Relaxed crystal structures

Tb3Mn2C6 (P63/m), relaxed in r2SCAN:
{"group": "P6_3/m", "cell": {"a": 8.113, "c": 5}, "sites": [["Tb", "6h", 0.3802, 0.0643, 0.25], ["Mn", "2b", 0, 0, 0], ["Mn", "2c", "1/3", "2/3", 0.25], ["C", "6h", 0.035, 0.8063, 0.25], ["C", "6h", 0.1367, 0.7147, 0.25]]}
